Relaxed structures: Ia-3 Dy2O3(110) on Fd-3m C(100)

1 cell of Dy2O3(110) on 12 of C(100), with [1-11] along [01-5]; the film is strained by +1.0% and −4.8% in the plane and +2.1% along its normal. The learned potential PET-MAD placed the film on the substrate, for up to three pairs of terminations. DFT then relaxed up to 6 Å on each side of the interface, with the rest of the substrate held and the rest of the film rigid, and the same atoms of each slab alone.

The slab of Fd-3m C(100) alone (192 C and 24 H atoms), relaxed in r2SCAN+rVV10:
216
Lattice="5.0329 7.5494 0 -5.0329 7.5494 0 0 0 28" pbc="T T F"
H -0.246 1.26 6.94
H -0.246 3.776 6.94
H 2.271 3.776 6.94
H -2.762 6.292 6.94
H -0.246 6.293 6.94
H 2.271 6.293 6.94
H -2.762 8.809 6.94
H -0.246 8.809 6.94
H 2.271 8.809 6.94
H -0.246 11.325 6.94
H 2.271 11.325 6.94
H -0.246 13.842 6.94
H -1.362 3.772 7.706
H 1.155 3.772 7.706
H -3.878 6.288 7.706
H -1.362 6.288 7.706
H 1.154 6.288 7.706
H 3.671 6.288 7.706
H -3.878 8.805 7.706
H -1.362 8.805 7.706
H 1.155 8.805 7.706
H 3.671 8.805 7.706
H -1.362 11.321 7.706
H 1.155 11.321 7.706
C 0.148 1.259 7.958
C -2.368 3.775 7.958
C 0.148 3.775 7.958
C -2.368 6.292 7.958
C 0.149 6.292 7.958
C 2.665 6.292 7.958
C -2.368 8.808 7.958
C 0.149 8.808 7.958
C 2.665 8.808 7.958
C -2.368 11.325 7.958
C 0.148 11.325 7.958
C 0.148 13.841 7.958
C -0.005 2.517 8.793
C -2.522 5.033 8.793
C -0.005 5.034 8.793
C 2.511 5.034 8.793
C -2.522 7.55 8.793
C -0.005 7.55 8.793
C 2.511 7.55 8.793
C 5.028 7.55 8.793
C -2.522 10.066 8.793
C -0.005 10.066 8.793
C 2.511 10.066 8.793
C -0.005 12.583 8.793
C -1.26 2.517 9.692
C 1.256 2.517 9.692
C -1.26 5.033 9.692
C 1.256 5.033 9.692
C -3.776 7.55 9.692
C -1.26 7.55 9.692
C 1.256 7.55 9.692
C 3.773 7.55 9.692
C -1.26 10.066 9.692
C 1.257 10.066 9.692
C -1.26 12.583 9.692
C 1.256 12.583 9.692
C -1.258 3.774 10.575
C 1.259 3.774 10.575
C -3.774 6.291 10.575
C -1.258 6.291 10.575
C 1.259 6.291 10.575
C 3.775 6.291 10.575
C -3.774 8.807 10.575
C -1.258 8.807 10.575
C 1.259 8.807 10.575
C 3.775 8.807 10.575
C -1.258 11.324 10.575
C 1.259 11.324 10.575
C 0 1.258 11.463
C -2.517 3.774 11.463
C 0 3.774 11.463
C 2.516 3.774 11.463
C -2.517 6.291 11.463
C 0 6.291 11.463
C 2.516 6.291 11.463
C -2.517 8.807 11.463
C 0 8.807 11.463
C 2.516 8.807 11.463
C 0 11.324 11.463
C 0 13.84 11.463
C 0 0 12.349
C 0 2.517 12.349
C -2.517 5.033 12.349
C 0 5.033 12.349
C 2.517 5.033 12.349
C -2.517 7.549 12.349
C 0 7.549 12.349
C 2.516 7.549 12.349
C -2.517 10.066 12.349
C 0 10.066 12.349
C 2.516 10.066 12.349
C 0 12.582 12.349
C -1.258 2.516 13.238
C 1.258 2.517 13.238
C -1.258 5.033 13.238
C 1.258 5.033 13.238
C -3.775 7.549 13.238
C -1.258 7.549 13.238
C 1.258 7.549 13.238
C 3.775 7.549 13.238
C -1.258 10.066 13.238
C 1.258 10.066 13.238
C -1.258 12.582 13.238
C 1.258 12.582 13.238
C -1.258 3.775 14.128
C 1.258 3.775 14.128
C -3.775 6.291 14.128
C -1.258 6.291 14.128
C 1.258 6.291 14.128
C 3.775 6.291 14.128
C -3.775 8.808 14.128
C -1.258 8.808 14.128
C 1.258 8.808 14.128
C 3.775 8.808 14.128
C -1.258 11.324 14.128
C 1.258 11.324 14.128
C 0 1.258 15.018
C -2.516 3.775 15.018
C 0 3.775 15.018
C 2.517 3.775 15.018
C -2.517 6.291 15.018
C 0 6.291 15.018
C 2.517 6.291 15.018
C -2.517 8.808 15.018
C 0 8.808 15.018
C 2.517 8.808 15.018
C 0 11.324 15.018
C 0 13.841 15.018
C 0 0 15.907
C 0 2.517 15.907
C -2.517 5.033 15.907
C 0 5.033 15.907
C 2.517 5.033 15.907
C -2.517 7.549 15.907
C 0 7.549 15.907
C 2.516 7.549 15.907
C -2.517 10.066 15.907
C 0 10.066 15.907
C 2.516 10.066 15.907
C 0 12.582 15.907
C -1.258 2.516 16.797
C 1.258 2.517 16.797
C -1.258 5.033 16.797
C 1.258 5.033 16.797
C -3.775 7.549 16.797
C -1.258 7.549 16.797
C 1.258 7.549 16.797
C 3.775 7.549 16.797
C -1.258 10.066 16.797
C 1.258 10.066 16.797
C -1.258 12.582 16.797
C 1.258 12.582 16.797
C -1.246 3.775 17.686
C 1.243 3.774 17.688
C -3.789 6.291 17.688
C -1.243 6.291 17.686
C 1.242 6.291 17.686
C 3.787 6.291 17.687
C -3.792 8.808 17.686
C -1.246 8.807 17.687
C 1.246 8.808 17.687
C 3.791 8.807 17.686
C -1.244 11.324 17.686
C 1.245 11.324 17.685
C -2.517 3.777 18.508
C 2.516 3.776 18.509
C -2.515 6.294 18.507
C 2.515 6.291 18.508
C -2.519 8.809 18.506
C 2.519 8.807 18.507
C -0.001 1.256 18.657
C -0.003 3.778 18.655
C 0 6.292 18.655
C 0 8.808 18.652
C 0.002 11.32 18.653
C -0.001 13.838 18.655
C -2.52 5.036 19.341
C 2.517 5.034 19.344
C 2.517 7.55 19.342
C -2.517 7.552 19.342
C -2.516 10.066 19.343
C 2.517 10.067 19.34
C -0.003 2.517 19.597
C -0.002 5.036 19.601
C 5.031 7.547 19.601
C 0.002 7.55 19.599
C 0.003 10.064 19.6
C 0 12.578 19.598
C -1.351 2.518 20.403
C 1.347 2.52 20.398
C -1.353 5.032 20.401
C 1.348 5.035 20.401
C -3.684 7.548 20.401
C -1.349 7.551 20.4
C 1.351 7.552 20.402
C 3.682 7.55 20.403
C -1.348 10.065 20.4
C 1.352 10.068 20.402
C -1.348 12.585 20.401
C 1.349 12.584 20.402
C -1.831 3.776 21.081
C 1.832 3.777 21.074
C -3.201 6.291 21.078
C -1.826 6.292 21.078
C 1.827 6.293 21.078
C 3.202 6.292 21.078
C -3.207 8.81 21.074
C -1.832 8.808 21.075
C 1.83 8.81 21.08
C 3.205 8.809 21.081
C -1.826 11.325 21.074
C 1.828 11.327 21.08

The strained slab of Ia-3 Dy2O3(110) alone (40 Dy and 60 O atoms), relaxed in r2SCAN+rVV10:
100
Lattice="5.0329 7.5494 0 -5.0329 7.5494 0 0 0 30.72" pbc="T T F"
O 1.178 8.593 6.594
O 1.371 12.14 6.652
Dy -0.049 13.796 6.764
O 0.584 4.853 6.854
O 4.21 8.321 6.904
Dy -0.075 10.335 6.942
Dy 0.041 2.795 7.022
Dy -0.075 6.909 7.143
O -1.559 8.661 7.125
O -1.361 12.237 7.217
Dy 2.497 8.683 8.351
O 1.386 2.627 8.646
O -1.336 3.078 8.621
O -4.179 6.623 8.64
Dy -2.886 4.688 8.718
Dy 2.084 4.756 8.703
O -1.393 6.311 8.878
O 1.34 6.847 8.862
O 0.881 10.282 8.873
Dy -2.582 8.23 8.999
O -1.406 12.335 10.347
O 3.466 8.333 10.424
Dy -0.099 2.574 10.451
O -1.047 8.633 10.585
O 0.852 4.579 10.736
Dy -0.085 6.609 10.671
Dy -0.09 14.132 10.677
Dy -0.079 10.609 10.889
O 1.4 12.383 10.864
O -3.83 8.413 10.974
Dy 2.423 4.95 12.318
O -1.029 2.904 12.43
O -1.55 6.379 12.425
O 1.208 6.906 12.482
Dy -2.284 8.486 12.565
Dy 2.76 8.487 12.565
O 1.208 10.063 12.649
O 4.004 6.513 12.701
O -1.547 10.589 12.706
Dy -2.608 4.471 12.814
Dy -0.084 6.367 14.232
O -3.824 8.557 14.162
O 1.381 4.571 14.254
O 0.859 12.396 14.395
Dy -0.091 2.823 14.474
O -1.043 8.347 14.549
Dy -0.093 10.372 14.472
O 3.468 8.622 14.692
Dy -0.099 14.377 14.712
O -1.394 4.636 14.783
Dy -2.609 8.722 16.132
O 0.843 6.683 16.244
O 1.363 10.155 16.24
O -1.392 10.68 16.296
Dy -2.933 4.708 16.38
Dy 2.09 4.708 16.381
O 0.846 2.739 16.516
O 3.64 6.289 16.464
O -3.668 6.815 16.521
Dy 2.426 8.247 16.627
O -1.391 4.785 17.976
Dy -0.098 10.141 18.046
O -1.567 8.346 18.068
O 3.988 8.622 18.208
Dy -0.091 6.598 18.287
Dy -0.092 14.148 18.287
O 0.858 12.123 18.366
Dy -0.087 3.055 18.527
O 1.381 4.85 18.506
O 1.206 8.41 18.598
Dy -2.595 4.947 19.959
O 3.466 6.382 20.046
O -3.822 6.907 20.11
O -1.029 10.458 20.064
Dy -2.268 8.478 20.182
Dy 2.741 8.503 20.197
O 1.219 2.519 20.27
O -1.536 3.042 20.332
Dy 2.42 4.461 20.412
O -0.992 6.512 20.36
O 1.2 8.608 21.831
O 1.353 12.128 21.87
Dy -0.111 13.938 21.865
O 0.878 4.834 22.066
Dy -0.082 2.789 22.177
O 3.978 8.354 22.157
Dy -0.129 10.374 22.157
O -1.619 8.593 22.325
Dy -0.092 6.82 22.446
O -1.411 12.199 22.425
Dy 2.363 8.814 23.711
O -1.494 3.152 23.753
O 1.483 2.624 23.908
Dy -2.972 4.692 23.928
Dy 2.085 4.716 23.867
O -4.228 6.666 23.854
O -1.468 6.357 24.07
O 1.608 6.791 24.073
Dy -2.743 8.134 24.109
O 0.8 10.357 24.138

The interface (192 C, 40 Dy, 24 H and 60 O atoms), relaxed in r2SCAN+rVV10:
316
Lattice="5.0329 7.5494 0 -5.0329 7.5494 0 0 0 48" pbc="T T F"
H -0.246 1.26 7.255
H -0.246 3.776 7.255
H 2.271 3.776 7.255
H -2.762 6.292 7.255
H -0.246 6.293 7.255
H 2.271 6.293 7.255
H -2.762 8.809 7.255
H -0.246 8.809 7.255
H 2.271 8.809 7.255
H -0.246 11.325 7.255
H 2.271 11.325 7.255
H -0.246 13.842 7.255
H -1.362 3.772 8.02
H 1.155 3.772 8.02
H -3.878 6.288 8.02
H -1.362 6.288 8.02
H 1.154 6.288 8.02
H 3.671 6.288 8.02
H -3.878 8.805 8.02
H -1.362 8.805 8.02
H 1.155 8.805 8.02
H 3.671 8.805 8.02
H -1.362 11.321 8.02
H 1.155 11.321 8.02
C 0.148 1.259 8.272
C -2.368 3.775 8.272
C 0.148 3.775 8.272
C -2.368 6.292 8.272
C 0.149 6.292 8.272
C 2.665 6.292 8.272
C -2.368 8.808 8.272
C 0.149 8.808 8.272
C 2.665 8.808 8.272
C -2.368 11.325 8.272
C 0.148 11.325 8.272
C 0.148 13.841 8.272
C -0.005 2.517 9.107
C -2.522 5.033 9.107
C -0.005 5.034 9.107
C 2.511 5.034 9.107
C -2.522 7.55 9.107
C -0.005 7.55 9.107
C 2.511 7.55 9.107
C 5.028 7.55 9.107
C -2.522 10.066 9.107
C -0.005 10.066 9.107
C 2.511 10.066 9.107
C -0.005 12.583 9.107
C -1.26 2.517 10.006
C 1.256 2.517 10.006
C -1.26 5.033 10.006
C 1.256 5.033 10.006
C -3.776 7.55 10.006
C -1.26 7.55 10.006
C 1.256 7.55 10.006
C 3.773 7.55 10.006
C -1.26 10.066 10.006
C 1.257 10.066 10.006
C -1.26 12.583 10.006
C 1.256 12.583 10.006
C -1.258 3.774 10.889
C 1.259 3.774 10.889
C -3.774 6.291 10.889
C -1.258 6.291 10.889
C 1.259 6.291 10.889
C 3.775 6.291 10.889
C -3.774 8.807 10.889
C -1.258 8.807 10.889
C 1.259 8.807 10.889
C 3.775 8.807 10.889
C -1.258 11.324 10.889
C 1.259 11.324 10.889
C 0 1.258 11.777
C -2.517 3.774 11.777
C 0 3.774 11.777
C 2.516 3.774 11.777
C -2.517 6.291 11.777
C 0 6.291 11.777
C 2.516 6.291 11.777
C -2.517 8.807 11.777
C 0 8.807 11.777
C 2.516 8.807 11.777
C 0 11.324 11.777
C 0 13.84 11.777
C 0 0 12.663
C 0 2.517 12.663
C -2.517 5.033 12.663
C 0 5.033 12.663
C 2.517 5.033 12.663
C -2.517 7.549 12.663
C 0 7.549 12.663
C 2.516 7.549 12.663
C -2.517 10.066 12.663
C 0 10.066 12.663
C 2.516 10.066 12.663
C 0 12.582 12.663
C -1.258 2.516 13.553
C 1.258 2.517 13.553
C -1.258 5.033 13.553
C 1.258 5.033 13.553
C -3.775 7.549 13.553
C -1.258 7.549 13.553
C 1.258 7.549 13.553
C 3.775 7.549 13.553
C -1.258 10.066 13.553
C 1.258 10.066 13.553
C -1.258 12.582 13.553
C 1.258 12.582 13.553
C -1.258 3.775 14.443
C 1.258 3.775 14.443
C -3.775 6.291 14.443
C -1.258 6.291 14.443
C 1.258 6.291 14.443
C 3.775 6.291 14.443
C -3.775 8.808 14.443
C -1.258 8.808 14.443
C 1.258 8.808 14.443
C 3.775 8.808 14.443
C -1.258 11.324 14.443
C 1.258 11.324 14.443
C 0 1.258 15.332
C -2.516 3.775 15.332
C 0 3.775 15.332
C 2.517 3.775 15.332
C -2.517 6.291 15.332
C 0 6.291 15.332
C 2.517 6.291 15.332
C -2.517 8.808 15.332
C 0 8.808 15.332
C 2.517 8.808 15.332
C 0 11.324 15.332
C 0 13.841 15.332
C 0 0 16.222
C 0 2.517 16.222
C -2.517 5.033 16.222
C 0 5.033 16.222
C 2.517 5.033 16.222
C -2.517 7.549 16.222
C 0 7.549 16.222
C 2.516 7.549 16.222
C -2.517 10.066 16.222
C 0 10.066 16.222
C 2.516 10.066 16.222
C 0 12.582 16.222
C -1.258 2.516 17.112
C 1.258 2.517 17.112
C -1.258 5.033 17.112
C 1.258 5.033 17.112
C -3.775 7.549 17.112
C -1.258 7.549 17.112
C 1.258 7.549 17.112
C 3.775 7.549 17.112
C -1.258 10.066 17.112
C 1.258 10.066 17.112
C -1.258 12.582 17.112
C 1.258 12.582 17.112
C -1.266 3.769 18.002
C 1.269 3.769 17.998
C -3.767 6.289 18.005
C -1.273 6.287 18.003
C 1.27 6.29 17.997
C 3.763 6.292 18.002
C -3.765 8.811 18.004
C -1.269 8.809 18.003
C 1.271 8.812 18.002
C 3.764 8.813 18.005
C -1.268 11.323 17.996
C 1.268 11.326 17.996
C -0.002 1.267 18.846
C 0.006 3.763 18.834
C 0.002 6.282 18.831
C 0.003 8.817 18.84
C -0.002 11.331 18.829
C -0.005 13.84 18.846
C 2.515 6.294 18.945
C -2.517 11.319 18.943
C -2.522 6.295 18.958
C -2.517 8.808 18.951
C 2.514 8.811 18.954
C 2.513 11.325 18.951
C -0.009 0.013 19.675
C 0.006 2.523 19.717
C 0.009 5.005 19.666
C 0.003 7.543 19.662
C -0.004 10.101 19.682
C -0.008 12.567 19.686
C -2.52 5.029 19.888
C 2.518 5.034 19.867
C -2.526 7.553 19.892
C 2.512 7.552 19.884
C -2.518 10.057 19.885
C 2.511 10.078 19.892
C -1.166 2.522 20.709
C 1.178 2.501 20.722
C -1.146 5.024 20.674
C 1.18 5.021 20.658
C -1.167 7.541 20.694
C 1.169 7.545 20.7
C -3.894 7.55 20.68
C 3.847 7.568 20.687
C -1.179 10.092 20.689
C 1.148 10.093 20.714
C -1.188 12.568 20.699
C 1.141 12.575 20.705
C -0.716 6.281 21.422
C 0.756 6.274 21.435
C -0.721 8.804 21.381
C 0.715 8.812 21.408
C -0.756 13.855 21.413
C -0.76 3.811 21.541
C 0.87 3.774 21.506
C 4.179 8.806 21.522
C 0.734 13.847 21.453
C 0.747 1.214 21.558
C -0.872 11.33 21.561
C 0.729 11.349 21.582
O 1.431 3.814 22.803
O -1.144 3.96 22.904
O -3.801 8.572 22.864
O 1.223 11.401 22.928
Dy -2.49 5.884 23.095
Dy 2.601 9.561 23.129
Dy 2.576 5.771 23.228
Dy -1.923 9.631 23.402
O -1.435 7.548 23.825
O 1.916 7.711 23.754
Dy 0.253 3.657 24.791
O -0.913 13.482 24.777
O -1.164 1.924 24.903
Dy -4.647 7.785 24.949
Dy 0.255 7.6 25.126
O -0.437 9.759 25.061
O 1.332 5.525 25.191
O -3.21 5.908 25.199
O -3.326 9.668 25.314
Dy 0.354 11.757 25.309
Dy 2.887 6.097 26.712
O -0.626 4.025 26.828
O -1.169 7.517 26.924
O 1.65 7.995 26.942
O 4.532 7.678 27.025
Dy -1.838 9.625 26.976
Dy 3.171 9.592 27.003
O 1.639 11.197 27.051
O -1.069 11.736 27.088
Dy -2.189 5.596 27.223
Dy 0.354 7.486 28.64
O -3.387 9.676 28.569
O 1.818 5.69 28.662
O -3.737 5.965 28.802
Dy 0.346 3.942 28.881
Dy 0.344 11.491 28.88
O -0.606 9.466 28.957
O -1.127 2.192 29.1
Dy -4.695 7.947 29.12
O -0.957 5.755 29.191
Dy -2.171 9.841 30.539
O 1.8 11.275 30.647
O 1.28 7.802 30.652
O -0.955 11.799 30.703
Dy -2.496 5.827 30.788
Dy 2.527 5.827 30.789
O 1.284 3.858 30.924
O 4.077 7.408 30.871
O -3.231 7.934 30.929
Dy 2.863 9.366 31.035
O -0.954 5.904 32.383
O -1.13 9.465 32.476
Dy 0.34 11.26 32.454
O -0.608 2.191 32.616
Dy -4.688 7.718 32.695
Dy 0.346 7.717 32.695
O -3.737 5.692 32.774
Dy 0.35 4.174 32.934
O 1.819 5.969 32.914
O 1.644 9.529 33.006
Dy -2.173 6.069 34.354
O 3.92 7.498 34.461
O -3.387 8.025 34.518
O -0.592 11.572 34.467
Dy -1.835 9.606 34.602
Dy 3.186 9.605 34.601
O 1.646 3.633 34.685
O -1.11 4.158 34.742
O -0.592 7.632 34.737
Dy 2.862 5.59 34.85
O 1.641 9.675 36.193
O -3.196 5.707 36.305
Dy -4.672 7.483 36.287
O 1.284 5.957 36.439
Dy 0.356 3.929 36.504
Dy 0.349 11.504 36.498
O -0.602 1.91 36.576
Dy 0.339 7.957 36.721
O -1.134 9.749 36.754
O -0.97 13.298 36.829
Dy 2.894 9.849 38.18
O 1.785 3.693 38.316
O -0.955 4.228 38.297
O -3.727 7.8 38.308
Dy -2.452 5.849 38.463
Dy 2.527 5.782 38.484
O 1.827 7.914 38.528
O 1.282 11.453 38.532
O -0.906 7.461 38.559
Dy -2.099 9.406 38.826
Dy 0.358 3.632 40.049
O -0.942 13.413 39.994
O -1.121 1.884 40.058
Dy 0.478 7.741 40.167
O 1.02 5.69 40.337
Dy -4.672 7.754 40.253
O -0.376 9.761 40.303
Dy 0.381 11.843 40.424
O -3.225 5.934 40.538
O -3.416 9.501 40.583

The strained slab of Ia-3 Dy2O3(110) alone (40 Dy and 60 O atoms), relaxed in r2SCAN+rVV10:
100
Lattice="5.0329 7.5494 0 -5.0329 7.5494 0 0 0 30.72" pbc="T T F"
O -3.886 7.824 6.591
Dy 2.655 10.04 6.633
O 1.947 3.833 6.675
O -1.119 4.283 6.685
Dy -2.633 5.94 6.817
Dy 2.433 5.91 6.877
O 1.835 8.005 6.855
O 1.169 11.494 6.888
O -1.151 7.468 6.99
Dy -2.323 9.363 7.037
Dy 0.263 3.808 8.29
O 3.971 5.974 8.304
O -1.261 2.041 8.411
Dy -4.822 7.807 8.575
Dy 0.271 7.845 8.552
O -0.716 9.826 8.572
O 1.242 5.794 8.665
O -3.342 6.06 8.861
O -3.483 9.563 8.899
Dy 0.231 11.789 8.871
Dy 2.768 6.172 10.316
O -0.649 4.126 10.365
O -1.184 7.584 10.387
O 1.568 8.114 10.464
Dy -1.938 9.671 10.533
Dy 3.109 9.704 10.544
O 1.557 11.272 10.608
O 4.345 7.715 10.661
O -1.218 11.792 10.682
Dy -2.248 5.681 10.77
O -3.477 9.764 12.123
O 1.728 5.779 12.216
Dy 0.263 7.575 12.194
Dy 0.256 4.031 12.435
O -3.827 6.054 12.356
Dy 0.254 11.579 12.434
O -0.696 9.555 12.51
Dy 0.248 0.486 12.674
O -1.218 2.28 12.654
O -1.047 5.844 12.745
Dy -2.262 9.93 14.093
O 1.189 7.89 14.206
O 1.709 11.363 14.201
Dy -2.587 5.916 14.341
Dy 2.437 5.915 14.342
O -1.045 11.888 14.257
O 3.987 7.496 14.425
O 1.193 3.947 14.477
O -3.321 8.023 14.482
Dy 2.773 9.455 14.589
O -1.045 5.992 15.937
O -1.221 9.553 16.03
Dy 0.249 11.348 16.007
O -0.699 2.28 16.169
Dy -4.779 7.806 16.248
Dy 0.256 7.806 16.248
O -3.828 5.781 16.328
Dy 0.26 4.263 16.488
O 1.728 6.058 16.467
O 1.553 9.617 16.559
Dy -2.263 6.157 17.908
O 3.83 7.587 18.015
O -0.682 11.661 18.02
O -3.478 8.113 18.072
O 1.555 3.721 18.238
Dy -1.926 9.694 18.155
Dy 3.096 9.694 18.155
O -1.2 4.247 18.295
O -0.682 7.72 18.291
Dy 2.772 5.679 18.404
O 1.551 9.764 19.747
Dy -4.762 7.572 19.841
O -3.286 5.796 19.859
O 1.193 6.045 19.993
O -0.692 1.999 20.129
Dy 0.266 4.017 20.058
Dy 0.258 11.592 20.052
Dy 0.249 8.045 20.274
O -1.224 9.838 20.308
O -1.06 13.387 20.383
Dy 2.803 9.938 21.734
O 1.695 3.781 21.87
O -1.046 4.317 21.85
O -3.817 7.889 21.861
Dy -2.543 5.937 22.017
Dy 2.437 5.871 22.038
O -0.996 7.549 22.113
O 1.737 8.003 22.081
O 1.192 11.541 22.086
Dy -2.19 9.495 22.38
O -1.032 13.501 23.548
O -1.212 1.972 23.612
Dy 0.268 3.72 23.602
Dy 0.387 7.83 23.721
Dy -4.762 7.843 23.807
O 0.93 5.778 23.89
O -0.467 9.85 23.857
Dy 0.291 11.932 23.978
O -3.315 6.023 24.091
O -3.507 9.589 24.137
